Relaxed crystal structures

Ca3Al2O6 (R-3), relaxed in HSE06:
{"group": "R-3", "cell": {"a": 10.859, "c": 26.477}, "sites": [["Ca", "6c", 0, 0, 0.1288], ["Ca", "6c", 0, 0, 0.2472], ["Ca", "6c", 0, 0, 0.3662], ["Ca", "9d", 0.5, 0, 0.5], ["Ca", "9e", 0.5, 0, 0], ["Ca", "18f", -0.0082, 0.4882, 0.2435], ["Al", "18f", 0.0255, 0.5295, 0.1331], ["Al", "18f", 0.0261, 0.5279, 0.6345], ["O", "18f", 0.0018, 0.2602, 0.4889], ["O", "18f", 0.0436, 0.2799, 0.016], ["O", "18f", 0.0614, 0.1783, 0.187], ["O", "18f", 0.0465, 0.1775, 0.6955], ["O", "18f", 0.0822, 0.2237, 0.9109], ["O", "18f", 0.0648, 0.8427, 0.4092]]}
